Relaxed point defects in BaTaO2N (P4/mmm)

Each is one defect in a periodic cell, named by the atoms that it adds and removes. Nearby atoms may have rearranged, and its site needn't be the most stable one. Unless it was free, the lattice is the bulk crystal's, which may come from another functional.

O in place of one Ta atom (Ba12N12O25Ta11, charge -2, atomic moments summing to 0.7 μB), loosely relaxed in r2SCAN:
60
Lattice="-4.1009 -8.2017 -4.104 4.1009 -8.2017 4.104 -8.2017 4.1009 4.104" pbc="T T T"
Ba -4.099 -8.184 -4.034
Ta -6.195 -6.171 -2.124
Ta -2.077 -10.281 -2.044
O -2.052 -8.424 -2.049
O -4.377 -6.159 -1.813
Ba -4.029 -8.12 -0.11
Ba -4.039 -4.186 -0.117
N -2.059 -10.328 0.049
N -6.119 -10.215 0.026
N -6.086 -2.076 0.013
N -2.071 -14.339 0.065
Ba -0.034 -12.286 0.062
N -6.288 -6.19 0.114
Ba -8.174 -4.166 0.073
N -2.03 -1.983 0.052
N -2.075 -6.164 0.219
Ta -6.144 -10.251 1.855
Ta -6.153 -2.099 1.949
Ta -2.068 -2.07 1.924
Ta -2.091 -10.259 2.018
Ta -6.162 -6.192 2
O -6.115 -0.002 2.048
O -6.132 -12.287 2.083
O -2.136 -12.289 2.125
O 2.089 -12.081 2.116
O -4.102 -10.234 2.063
O -0.03 -10.189 2.067
O -2.082 -8.229 2.121
O -8.223 -6.243 2.112
O -4.131 -6.201 2.134
Ta -2.083 -6.174 2.101
O 0.01 -6.177 2.102
O 2.068 -4.172 2.103
O -6.097 -4.133 2.058
O -2.068 -4.103 2.127
O -8.007 -2.073 2.096
O -4.043 -2.089 2.1
O -0.012 -2.133 2.08
O -2.124 -0.027 2.107
O -4.191 2.071 2.097
O -8.126 -10.254 2.173
O -6.138 -8.242 2.18
O 2.095 -8.143 2.151
Ba -8.306 -4.022 3.978
Ba -8.314 -0.114 3.982
N -5.803 -10.353 4.082
Ba -0.02 -8.205 4.093
N -2.07 -6.166 4.132
N -6.202 -6.045 4.139
Ba -4.133 -4.119 4.086
Ba -0.007 -4.142 4.088
Ba -4.139 -0.021 4.081
N -6.193 1.955 4.098
Ba -4.122 -8.201 4.205
N -6.07 -2.062 4.171
O -6.621 -10.163 4.987
Ta -6.202 -6.124 6.049
Ta -6.178 -2.069 6.08
Ta -2.088 -6.166 6.229
O -4.095 -6.067 6.163

O in place of one Ta atom (Ba12N12O25Ta11, charge -4, atomic moments summing to 0.8 μB), loosely relaxed in r2SCAN:
60
Lattice="-4.1009 -8.2017 -4.104 4.1009 -8.2017 4.104 -8.2017 4.1009 4.104" pbc="T T T"
Ba -4.038 -8.136 -4.008
Ta -6.205 -6.137 -2.109
O -2.002 -8.455 -1.979
O -8.272 -6.12 -1.966
O -1.999 -12.376 -1.945
O -4.374 -6.148 -1.828
Ba -4.005 -8.11 -0.126
Ba -4.01 -4.184 -0.121
N -6.092 -10.224 0.025
N -6.036 -2.074 0.031
N -2.068 -14.337 0.076
Ba 0.064 -12.358 0.094
N -2.038 -10.328 0.085
N -6.282 -6.079 0.09
Ba -8.264 -4.064 0.069
N -2.018 -1.961 0.081
N -2.02 -6.174 0.173
O -10.609 -2.045 1.009
Ta -6.124 -10.225 1.93
Ta -6.136 -2.071 1.938
Ta -2.063 -10.245 1.978
O -6.09 -8.162 2.017
Ta -10.267 -6.213 1.971
Ta -6.173 -6.158 1.97
Ta -2.099 -6.157 1.996
Ta -2.051 -2.054 1.972
O -2.117 -12.272 2.124
O 2.097 -12.047 2.13
O -8.137 -10.23 2.135
O -4.082 -10.235 2.097
O 0.001 -10.157 2.075
O -2.092 -8.22 2.127
O -8.187 -6.256 2.144
O 0.022 -6.167 2.119
O -4.116 -6.149 2.12
O -6.096 -4.105 2.094
O -2.054 -4.105 2.128
O -8.001 -2.055 2.05
O -4.029 -2.087 2.123
O 0.004 -2.132 2.103
O -6.09 -0.016 2.087
O -2.12 -0.004 2.127
O 2.135 -8.128 2.168
N -6.021 -10.225 3.93
Ba -8.318 -4.002 3.953
Ba -8.319 -0.11 3.952
Ba -0.011 -8.186 4.092
N -6.15 -6.048 4.148
Ba -4.1 -4.085 4.094
Ba -0.006 -4.119 4.09
Ba -4.11 -0.008 4.085
Ba -4.146 -8.218 4.179
N -2.036 -6.217 4.206
N -6.082 -2.055 4.187
N -6.163 1.947 4.157
Ta -6.177 -6.088 6.062
Ta -2.081 -6.136 6.103
O -2.036 -4.113 6.138
Ta -6.178 -2.052 6.088
O -4.086 -6.065 6.212

N in place of one O atom (Ba12N13O23Ta12, charge -1), loosely relaxed in r2SCAN:
60
Lattice="-4.1009 -8.2017 -4.104 4.1009 -8.2017 4.104 -8.2017 4.1009 4.104" pbc="T T T"
Ta -6.061 -6.15 -2.093
N -4.103 -6.147 -2.051
O -2.054 -12.299 -2.05
O -4.102 -10.247 -2.044
Ta -2.148 -6.153 -2.042
Ba -4.101 -12.304 0.008
N -6.143 -10.25 0.003
N -2.049 -10.251 0.003
Ba -4.102 -8.214 0.004
N -2.024 -6.151 0.012
N -6.187 -6.145 0.027
Ba -8.207 -4.097 -0.005
Ba -4.101 -4.081 0.012
Ba -0.012 -4.097 -0.013
N -6.131 -2.043 0.001
N -2.051 -2.047 0.01
Ta -2.053 -10.255 2.045
O -4.102 -6.153 2.047
Ta -2.046 -6.152 2.046
Ta -10.254 -6.146 2.039
Ta -6.154 -6.147 2.005
Ta -6.181 -2.046 2.041
Ta -2.064 -2.043 2.049
O -2.077 -12.29 2.06
Ta -6.154 -10.253 2.069
O 0 -10.256 2.051
O -8.203 -10.244 2.063
O -4.094 -10.247 2.05
O -6.15 -8.198 2.057
O -2.049 -8.2 2.056
O 2.047 -8.19 2.058
O -8.21 -6.15 2.06
O 0 -6.146 2.054
O -10.226 -4.11 2.05
O -6.142 -4.101 2.062
O -2.048 -4.106 2.055
O -8.151 -2.052 2.051
O -4.093 -2.051 2.066
O -10.223 0.009 2.056
O -6.152 0.002 2.056
O -2.08 -0.001 2.059
N -6.114 -10.248 4.086
Ba -8.201 -8.188 4.085
Ba -4.108 -8.198 4.105
Ba 0.011 -8.196 4.108
N -2.065 -6.151 4.1
N -6.16 -6.143 4.119
N 2.025 -6.14 4.099
Ba -8.21 -4.094 4.093
Ba -4.101 -4.096 4.102
N -6.139 -2.041 4.117
Ba -4.093 0.002 4.093
N -6.171 2.049 4.111
Ta -6.141 -6.154 6.128
O -4.11 -6.146 6.15
Ta -2.021 -6.15 6.144
Ta -6.159 -2.049 6.136
O -0.05 -6.144 6.164
O -2.063 -4.095 6.155
Ba -4.104 -4.116 8.19

N in place of one Ba atom (Ba11N13O24Ta12, charge +1), loosely relaxed in r2SCAN:
60
Lattice="-4.1009 -8.2017 -4.104 4.1009 -8.2017 4.104 -8.2017 4.1009 4.104" pbc="T T T"
Ta -6.072 -6.209 -2.125
O -4.077 -10.327 -1.986
O -4.102 -6.133 -2.034
O -8.25 -6.18 -1.94
Ta -2.036 -10.274 -1.806
N -2.128 -14.271 0.007
N -1.998 -10.312 -0.014
Ba -8.146 -8.248 0
Ba -4.106 -8.221 -0.01
N -6.128 -6.16 0.01
N -2.039 -6.133 0.025
Ba -8.174 -4.112 -0.016
Ba -4.067 -4.114 -0.014
N -2.055 -2.099 0.035
N -6.168 -10.227 0.056
O -8.245 -6.154 1.933
Ta -6.115 -6.183 1.937
Ta -1.999 -6.169 1.881
Ta -10.247 -2.13 1.901
Ta -1.982 -2.048 1.908
Ta -6.142 -10.325 1.951
O -4.082 -10.266 2.033
O -2.043 -8.224 2.022
O 0.014 -6.162 2.038
O -6.147 -4.103 2.045
O -2.046 -12.31 2.075
O 0.002 -10.264 2.073
O -8.204 -10.226 2.064
O -6.143 -8.192 2.079
O 2.04 -8.196 2.056
O -4.096 -6.164 2.08
O -10.166 -4.13 2.108
O -2.043 -4.122 2.102
O -4.105 -2.054 2.053
O -8.185 -2.049 2.064
O -10.246 -0.01 2.054
O -2.081 0.008 2.066
Ta -2.018 -10.277 2.219
Ta -6.13 -2.064 2.181
O -6.135 0.031 2.174
N -6.093 -10.242 4.131
N -2.055 -10.242 4.102
Ba -8.142 -8.257 4.103
Ba 0.082 -8.251 4.082
Ba -4.114 -8.239 4.052
N -1.994 -6.219 4.119
N -6.188 -6.138 4.132
Ba -8.159 -4.108 4.115
Ba -4.084 -4.109 4.057
Ba 0.013 -4.109 4.089
N -6.134 -2.084 4.109
Ba -8.206 -0.021 4.085
N -7.315 3.198 4.102
N -8.095 3.993 4.082
Ta -2.037 -6.169 5.907
Ta -6.088 -6.192 6.048
O -6.135 0.056 6.023
O -4.071 -6.25 6.087
O -1.965 -4.143 6.102
Ta -6.067 -2.143 6.234

N in place of one Ba atom (Ba11N13O24Ta12, charge -1), loosely relaxed in r2SCAN:
60
Lattice="-4.1009 -8.2017 -4.104 4.1009 -8.2017 4.104 -8.2017 4.1009 4.104" pbc="T T T"
Ta -6.119 -6.224 -2.2
Ta -2.133 -10.195 -2.118
O -2.052 -12.257 -2.022
O -4.099 -10.289 -1.978
O -8.182 -6.139 -2.027
O -4.099 -6.108 -2.04
Ta -2.11 -6.146 -1.975
O -2.065 -4.109 -2.034
N -2.094 -14.324 0.019
Ba -4.079 -12.315 0.027
N -6.142 -10.259 0.039
N -2.024 -10.227 0.021
Ba -8.209 -8.17 0.018
Ba -4.107 -8.182 0.029
N -2.048 -6.163 -0.033
N -6.12 -6.124 0.048
Ba -8.196 -4.111 -0.01
Ba -4.106 -4.093 -0.008
N -6.142 -2.039 0.028
N -1.867 -1.933 0.04
O 1.819 -8.119 1.887
O -6.126 -12.314 2.04
Ta -2.045 -10.273 1.963
Ta -6.171 -6.154 1.954
O -8.2 -6.128 2.049
O -0.011 -6.069 2.025
O -2.057 -4.054 1.989
O -4.048 -2.063 2.013
Ta -6.162 -2.035 1.953
O -6.064 0.003 2.028
O -2.027 -12.29 2.055
O -4.083 -10.262 2.053
O 0.015 -10.254 2.117
O -8.206 -10.224 2.056
O -6.153 -8.208 2.057
O -2.029 -8.183 2.056
O -4.076 -6.135 2.058
Ta -2.039 -6.135 2.132
O -10.216 -4.103 2.056
O -6.128 -4.077 2.088
O -8.174 -2.028 2.06
O -2.102 -0.01 2.116
Ta -6.22 -10.312 2.243
Ta -2.053 -2.037 2.305
N 2.963 -9.287 3.628
N -6.093 -10.229 4.109
Ba -8.2 -8.191 4.086
Ba -4.101 -8.218 4.064
Ba -0.019 -8.17 4.087
N -6.11 -6.134 4.111
N -1.996 -6.119 4.066
Ba -8.217 -4.085 4.052
Ba -4.11 -4.097 4.111
N -6.115 -1.966 4.122
Ba -8.193 -0.035 4.095
N -6.141 2.007 4.097
O -4.014 -6.355 6.007
Ta -6.122 -6.107 6.021
Ta -6.144 -2.069 6.057
Ta -2.085 -6.131 6.224

N in place of one Ba atom (Ba11N13O24Ta12, charge -3), loosely relaxed in r2SCAN:
60
Lattice="-4.1009 -8.2017 -4.104 4.1009 -8.2017 4.104 -8.2017 4.1009 4.104" pbc="T T T"
Ta -6.125 -6.228 -2.201
O -2.033 -8.245 -2.02
O -4.208 -6.152 -1.848
Ba -8.153 -4.236 -0.057
Ba -0.096 -12.257 -0.047
N -2.052 -10.252 0.039
Ba -4.147 -8.257 -0.048
N -2.096 -6.174 0.012
Ba -4.143 -4.116 -0.034
N -6.158 -10.276 0.107
N -6.207 -6.234 0.091
N -2.113 -2.157 0.05
N -6.184 -2.062 0.05
Ta -2.107 -10.289 1.935
Ta -2.06 -6.174 1.94
Ta -10.331 -6.136 1.897
Ta -2.061 -2.049 1.913
Ta -6.213 -10.319 2.019
O -4.08 -10.271 1.994
Ta -6.186 -6.219 1.968
Ta -10.333 -2.103 1.969
Ta -6.22 -2.075 1.952
O -2.078 -12.329 2.08
O -0.024 -10.278 2.086
O -2.067 -8.21 2.073
O 1.969 -8.224 2.066
O -8.231 -6.189 2.085
O -4.127 -6.19 2.088
O -0.06 -6.176 2.072
O -6.162 -4.145 2.072
O -2.088 -4.139 2.084
O 1.983 -4.121 2.079
O -4.126 -2.094 2.102
O -0.036 -2.126 2.096
O -6.164 -0.032 2.076
O -2.137 -0.05 2.093
O -4.128 2.013 2.067
O -6.19 -8.248 2.193
O -8.182 -2.079 2.161
N -5.613 -10.344 4.116
Ba -4.071 -8.169 4.071
Ba -0.006 -8.225 4.059
N -2.074 -6.166 4.146
N 2 -6.14 4.143
Ba -8.223 -4.126 4.058
Ba -4.115 -4.107 4.064
Ba -0.036 -4.13 4.057
Ba -8.221 -0.013 4.053
Ba -4.139 -0.049 4.055
N -6.129 1.981 4.129
N -6.947 -10.431 4.172
N -6.178 -6.147 4.177
N -6.218 -2.086 4.153
O -4.182 -2.001 6.019
O -6.2 -8.258 6.096
Ta -6.153 -6.147 6.07
Ta -2.09 -6.133 6.078
Ta -6.118 -2.1 6.054
O -4.123 -6.232 6.15
O -2.042 -4.144 6.185

N in place of one Ba atom (Ba11N13O24Ta12, charge -2, atomic moments summing to 0.7 μB), loosely relaxed in r2SCAN:
60
Lattice="-4.1009 -8.2017 -4.104 4.1009 -8.2017 4.104 -8.2017 4.1009 4.104" pbc="T T T"
Ta -6.126 -6.235 -2.202
Ta -2.137 -6.201 -2.06
O -2.029 -8.225 -2.015
O -4.201 -6.139 -1.835
Ba -8.154 -4.228 -0.055
N -2.09 -14.333 0.04
Ba -0.094 -12.258 -0.044
N -2.046 -10.256 0.037
Ba -4.153 -8.255 -0.037
N -2.088 -6.18 0.016
Ba -4.151 -4.114 -0.026
N -2.111 -2.166 0.043
N -6.16 -10.28 0.086
N -6.217 -6.228 0.089
N -6.186 -2.059 0.053
Ta -2.108 -10.293 1.935
Ta -10.337 -6.137 1.897
Ta -2.063 -2.048 1.901
Ta -6.22 -10.318 1.968
O -4.085 -10.266 1.99
Ta -6.191 -6.214 1.965
Ta -2.056 -6.174 1.964
Ta -6.22 -2.072 1.952
O -6.13 -12.332 2.068
O -2.078 -12.326 2.084
O -0.016 -10.287 2.085
O -2.063 -8.214 2.073
O 1.977 -8.227 2.068
O -8.232 -6.186 2.085
O -4.126 -6.198 2.08
O -0.053 -6.176 2.079
O -6.164 -4.146 2.076
O -2.085 -4.142 2.08
O 1.993 -4.114 2.073
O -4.123 -2.09 2.093
O -0.032 -2.125 2.092
O -6.163 -0.027 2.079
O -2.133 -0.048 2.087
O -4.131 2.021 2.056
O -6.18 -8.262 2.185
O -8.186 -2.073 2.167
Ba -4.125 -4.111 4.048
Ba -4.145 -0.038 4.045
N -5.653 -10.352 4.138
Ba -4.079 -8.177 4.072
Ba -0.01 -8.22 4.059
N -2.085 -6.173 4.138
Ba -8.22 -4.124 4.064
Ba -0.029 -4.137 4.055
Ba -8.219 -0.013 4.058
N -6.126 1.996 4.124
N -6.948 -10.469 4.168
N -6.174 -6.161 4.179
N -6.214 -2.084 4.158
O -4.169 -1.993 6.01
O -6.199 -8.289 6.099
Ta -6.153 -6.125 6.07
Ta -2.095 -6.134 6.081
Ta -6.118 -2.092 6.052
O -4.121 -6.242 6.154

N in place of one Ta atom (Ba12N13O24Ta11, charge -2), loosely relaxed in r2SCAN:
60
Lattice="-4.1009 -8.2017 -4.104 4.1009 -8.2017 4.104 -8.2017 4.1009 4.104" pbc="T T T"
Ta -6.179 -6.173 -2.163
O -2.051 -8.427 -2.053
O -2.031 -12.374 -1.973
O -8.264 -6.115 -1.966
O -4.305 -6.135 -2.046
Ba -3.99 -8.09 -0.176
Ba -4.014 -4.212 -0.168
Ba -0.069 -12.271 0.022
N -6.1 -10.218 0.049
Ba -8.171 -4.164 0.034
N -6.028 -2.075 0.018
N -2.05 -2.004 0.04
Ba -0.044 -0.031 0.008
N -2.095 -10.309 0.087
N -6.205 -6.197 0.082
N -2.07 -6.143 0.157
N -10.239 -2.068 1.349
Ta -6.149 -10.241 1.856
Ta -10.291 -6.205 1.938
Ta -6.111 -2.103 1.918
Ta -2.059 -2.088 1.908
Ta -2.091 -10.249 1.986
O -0.029 -10.184 2.038
Ta -6.152 -6.186 1.979
Ta -2.085 -6.174 1.975
O -6.084 -4.137 2.037
O -7.983 -2.07 2.036
O -6.101 0.003 2.047
O -2.124 -12.293 2.119
O -2.092 -8.215 2.138
O 2.092 -8.146 2.135
O -8.197 -6.241 2.098
O -4.123 -6.21 2.133
O 0.002 -6.173 2.079
O -2.073 -4.098 2.117
O -4.03 -2.072 2.122
O -0.022 -2.134 2.078
O -2.094 -0.026 2.087
O -6.131 -12.237 2.21
O -8.141 -10.244 2.172
O -4.141 -10.236 2.218
O -6.135 -8.249 2.226
Ba -8.331 -4.012 3.936
Ba -8.325 -0.132 3.92
Ba -0.02 -8.197 4.065
N 1.973 -6.15 4.146
N -6.174 -6.018 4.117
Ba -4.12 -4.112 4.07
Ba -0.009 -4.139 4.07
Ba -4.132 -0.009 4.056
N -6.19 1.939 4.143
Ba -4.07 -8.164 4.154
N -2.058 -6.101 4.219
N -6.08 -2.061 4.161
N -6.167 -10.245 4.326
Ta -6.206 -6.114 6.015
O -6.139 -7.988 6.122
Ta -2.072 -6.167 6.11
Ta -6.196 -2.065 6.056
O -4.103 -6.076 6.19

N in place of one Ta atom (Ba12N13O24Ta11, charge -1, atomic moments summing to 0.8 μB), loosely relaxed in r2SCAN:
60
Lattice="-4.1009 -8.2017 -4.104 4.1009 -8.2017 4.104 -8.2017 4.1009 4.104" pbc="T T T"
Ta -6.167 -6.167 -2.162
O -8.276 -6.113 -2.01
O -4.304 -6.141 -2.008
Ba -4.026 -8.106 -0.143
Ba -4.054 -4.187 -0.134
Ba -0.051 -12.288 0.022
N -6.101 -10.219 0.04
Ba -8.168 -4.145 0.036
N -6.058 -2.072 0.007
N -2.036 -2.007 0.035
Ba -0.041 -0.012 0.007
N -2.091 -10.31 0.057
N -6.225 -6.19 0.079
N -2.078 -6.158 0.21
N -10.246 -2.062 1.365
Ta -6.149 -10.241 1.839
Ta -6.127 -2.098 1.926
Ta -2.064 -2.078 1.9
Ta -2.086 -10.246 1.994
O -0.029 -10.193 2.04
Ta -10.283 -6.196 1.982
Ta -6.15 -6.186 1.975
O -10.258 -4.331 2.044
O -6.093 -4.133 2.041
O -6.103 0.014 2.03
O -2.12 -12.288 2.108
O -2.091 -8.215 2.121
O 2.083 -8.147 2.121
O -8.212 -6.234 2.088
O -4.119 -6.203 2.127
Ta -2.076 -6.161 2.073
O -0.003 -6.169 2.079
O 2.066 -4.165 2.096
O -2.067 -4.106 2.117
O -7.988 -2.068 2.068
O -4.032 -2.078 2.1
O -0.013 -2.129 2.062
O -2.092 -0.027 2.085
O -6.129 -12.248 2.161
O -8.135 -10.248 2.157
O -4.14 -10.239 2.186
O -6.132 -8.253 2.205
Ba -8.293 -4.034 3.97
Ba -8.29 -0.105 3.958
Ba -0.007 -8.2 4.074
N -2.068 -6.142 4.135
N 1.996 -6.143 4.143
N -6.187 -6.045 4.113
Ba -4.135 -4.11 4.077
Ba 0.009 -4.139 4.076
Ba -4.128 -0.006 4.06
N -6.192 1.958 4.088
Ba -4.088 -8.185 4.163
N -6.079 -2.055 4.155
N -6.163 -10.255 4.34
Ta -6.202 -6.123 6.018
Ta -6.183 -2.064 6.057
O -6.138 -7.991 6.158
Ta -2.067 -6.162 6.173
O -4.088 -6.076 6.152

Ba in place of one O atom (Ba13N12O23Ta12, charge +4), loosely relaxed in r2SCAN:
60
Lattice="-4.1009 -8.2017 -4.104 4.1009 -8.2017 4.104 -8.2017 4.1009 4.104" pbc="T T T"
Ta -6.58 -6.032 -2.093
O -4.087 -9.96 -2.014
Ba -4.05 -7.18 -1.995
Ta -2.029 -10.189 -1.935
N -2.249 -6.205 -0.234
N -6.012 -6.195 -0.058
N -2.064 -10.294 0.019
Ba -8.287 -4.081 0.037
Ba -4.01 -4.064 0.032
N -6.058 -2.042 0.02
Ba -8.213 -8.238 0.051
Ba 0.026 -4.035 0.094
N -2.037 -1.987 0.055
N -1.912 -14.401 0.209
N -6.134 -10.252 0.151
Ba -4.117 -8.466 0.552
Ta -6.158 -6.161 1.907
Ta -2.025 -1.956 1.93
Ta -6.243 -10.334 2.022
O -0.009 -10.3 2.042
O 1.99 -8.191 2.002
O -8.175 -6.223 1.991
O -0.007 -6.151 2.012
O -6.135 -4.099 2.032
O -1.982 -4.079 2.024
Ta -5.969 -2.085 1.966
O -6.031 -0.012 2.007
O -1.992 -12.328 2.129
Ta -2.015 -10.306 2.124
O -2.006 -8.25 2.058
O -4.11 -6.149 2.062
Ta -2.049 -6.124 2.131
O -9.989 -4.179 2.06
O 1.978 -4.106 2.092
O -4.037 -2.128 2.109
O -7.952 -1.951 2.071
Ta -9.787 -1.775 2.065
O -2.319 0.019 2.133
O -4.084 -10.368 2.222
O -6.148 -8.211 2.167
Ba -8.231 -8.184 4.025
Ba 0.012 -8.182 4.026
N -2.071 -6.168 3.993
Ba -4.08 -4.118 4.024
N -6.212 1.988 4.045
Ba -4.054 -8.148 4.051
N -6.188 -6.113 4.071
Ba -8.214 -4.081 4.09
Ba -0.087 -4.042 4.053
N -6.116 -2.013 4.137
N -6.372 -10.309 4.373
Ta -6.229 -6.115 5.939
O -4.144 -6.225 6.044
Ta -6.185 -2.009 6.006
O -0.201 -5.965 6.064
O -6.097 -8.103 6.177
Ta -2.168 -6.253 6.246
O -2.128 -4.131 6.15
O -4.141 -2.04 6.175
Ba -4.203 -4.283 7.705

Ba in place of one N atom (Ba13N11O24Ta12, charge +5), loosely relaxed in r2SCAN:
60
Lattice="-4.1009 -8.2017 -4.104 4.1009 -8.2017 4.104 -8.2017 4.1009 4.104" pbc="T T T"
Ta -6.09 -6.19 -2.111
Ta -2.144 -10.111 -2.028
O -4.033 -6.143 -1.853
Ta -1.909 -6.131 -1.564
N -5.969 -10.22 -0.197
N -2.161 -10.1 -0.101
N -10.209 -6.115 -0.056
Ba -0.285 -0.467 -0.104
N -1.68 -14.339 -0.008
Ba -4.027 -12.331 -0.026
Ba -0.354 -11.786 -0.036
Ba -8.219 -8.156 -0.024
Ba -4.091 -8.15 0.006
N -6.153 -6.178 0.015
Ba -8.12 -4.165 -0.012
Ba -4.176 -4.103 0.004
N -2.13 -2.172 -0.03
Ba 0.065 -8.211 0.096
N -1.849 -6.159 0.194
Ta -6.057 -10.262 1.56
O -10.315 -3.953 1.903
Ta -2.142 -2.15 1.866
O -0.016 -2.065 1.931
O -2.067 -12.288 2.03
O -0.037 -10.238 2.048
O -10.243 -8.181 2.032
Ta -6.181 -6.156 1.957
O -8.214 -6.073 2.025
O -8.218 -2.055 2.007
O -2.058 -0.004 1.977
O -6.153 -12.209 2.099
O -4.15 -10.234 2.123
O -6.181 -8.3 2.118
O -2.068 -8.181 2.107
O -4.09 -6.169 2.077
O -6.145 -4.121 2.064
O -2.072 -4.121 2.079
O -4.117 -2.073 2.071
O -6.127 -0.004 2.057
Ta -2.098 -10.202 2.226
O 0.101 -6.151 2.192
Ta -6.134 -2.051 2.162
Ta -2.082 -6.145 2.271
N -2.06 -10.255 4.102
Ba -7.06 -10.193 4.114
Ba 0.002 -8.208 4.111
Ba -4.038 -8.139 4.149
N -6.18 -6.212 4.112
N -2.041 -6.124 4.146
Ba -4.162 -4.156 4.103
N -6.159 -2.066 4.097
Ba -8.097 0.017 4.175
Ta -6.196 -6.223 6.004
O -4.023 -2.065 5.965
O -6.187 -8.318 6.074
O -4.109 -6.224 6.128
O 0.062 -6.139 6.081
O -6.15 -4.145 6.149
Ta -2.006 -6.153 6.248
Ta -6.118 -2.028 6.182

Ta in place of one O atom (Ba12N12O23Ta13, charge +1), loosely relaxed in r2SCAN:
60
Lattice="-4.1009 -8.2017 -4.104 4.1009 -8.2017 4.104 -8.2017 4.1009 4.104" pbc="T T T"
O -2.07 -12.365 -1.955
O -4.09 -10.246 -2.042
Ta -2.063 -10.204 -1.991
Ta -3.98 -6.476 -2.049
Ta -6.41 -6.102 -1.947
N -2.593 -6.235 -0.43
N -2.054 -10.281 0.014
Ba -0.041 -8.194 -0.02
N -5.995 -6.213 0.016
Ba -8.26 -4.084 0.029
Ba -4.089 -4.028 -0.018
N -6.131 -10.344 0.094
Ba 0.01 -4.073 0.075
N -2.052 -2.031 0.051
Ba -4.2 -8.409 0.198
N -1.398 -14.427 0.476
Ta -6.056 -2.043 1.926
Ta -9.899 -1.78 1.931
Ta -6.21 -10.301 2.033
Ta -2.081 -10.296 2.025
O -2.043 -8.191 1.977
O -8.183 -6.164 1.997
O -0.007 -6.163 2.034
Ta -6.138 -6.131 1.962
O -10.136 -4.218 1.987
O -2.051 -4.161 1.985
O -6.106 -4.114 2.023
Ta -2.067 -2.005 1.971
O -6.178 -0.023 2.031
O -2.294 -12.224 2.13
O -0.012 -10.3 2.053
O -6.185 -8.208 2.103
O 2.017 -8.157 2.13
O -4.112 -6.187 2.101
O -4.095 -2.125 2.112
O -4.136 -10.213 2.158
Ta -2.082 -6.158 2.171
O -8.002 -2.184 2.172
O -2.309 -0.089 2.155
Ba -8.173 -8.129 4.042
Ba -4.068 -8.128 4.02
N -2.086 -6.182 4.016
N -2.013 -10.179 4.119
Ba 0.023 -8.189 4.065
N -6.178 -6.066 4.12
Ba -4.081 -4.102 4.059
Ba -0.06 -4.094 4.081
N -6.157 1.926 4.072
N -6.306 -10.294 4.175
N -6.115 -2.033 4.164
Ba -4.105 -0.047 4.15
O -0.165 -6.151 6.021
Ta -6.171 -6.09 6.024
Ta -6.132 -2.041 5.993
O -5.846 -8.031 6.127
O -4.096 -6.063 6.101
O -4.122 -2.078 6.133
O -2.053 -4.137 6.195
Ta -2.11 -6.196 6.259
Ba -4.081 -4.299 8.041

Ta in place of one O atom (Ba12N12O23Ta13, charge +7), loosely relaxed in r2SCAN:
60
Lattice="-4.1009 -8.2017 -4.104 4.1009 -8.2017 4.104 -8.2017 4.1009 4.104" pbc="T T T"
Ta -2.075 -10.382 -2.073
Ta -4.135 -5.311 -2.087
Ta -6.579 -6.644 -2.032
N -2.784 -6.094 -0.748
N -5.546 -6.021 -0.635
Ba -8.004 -4.196 -0.127
Ba -4.039 -12.35 0.046
N -2.05 -10.227 -0.038
Ba -4.108 -8.292 0.048
Ba -0.05 -4.181 -0.005
N -2.06 -2.068 0.038
Ba -4.09 -3.895 0.37
N -1.399 -14.282 0.673
O -8.11 -6.227 1.827
Ta -6.147 -10.302 1.886
O -10.055 -4.346 1.883
Ta -6.073 -1.973 1.919
O 1.359 -11.999 2.016
Ta -1.977 -10.178 1.952
O -0.009 -9.778 2.033
O -6.068 -8.227 1.999
O -2.124 -8.122 1.965
O -4.082 -6.1 2.012
O -1.979 -4.18 2.03
O -6.214 -4.107 1.98
Ta -9.863 -2.489 1.97
Ta -1.97 -2.2 2.02
O -1.392 -11.994 2.054
O -8.195 -10.224 2.059
O -0.001 -6.195 2.097
O 2.009 -4.181 2.119
O 0.016 -2.125 2.068
O -8.066 -1.848 2.064
O -6.058 0.01 2.063
O -6.236 -12.31 2.2
O -4.102 -10.352 2.159
Ta 1.946 -10.199 2.168
O 2.111 -8.151 2.155
Ta -6.077 -6.103 2.192
O -4.068 -2.106 2.177
O -2.102 -0.27 2.178
Ta -2.063 -6.187 2.303
Ba -8.165 -7.97 3.693
N -6.156 -6.083 4.025
N -2.004 -10.17 4.13
Ba -4.155 -8.218 4.093
Ba -0.075 -8.214 4.069
N -2.106 -6.188 4.113
Ba -8.133 -4.113 4.096
N -6.245 1.879 4.098
Ba -8.206 4.014 4.081
Ba -4.112 -4.12 4.168
N -2 -2.204 4.167
N -6.164 -2.077 4.157
Ba -4.17 -0.136 4.153
N -6.835 -10.12 4.687
Ta -6.148 -2.094 5.971
O -4.2 -6.262 6.141
O -0.178 -6.012 6.148
Ta -2.199 -6.175 6.309
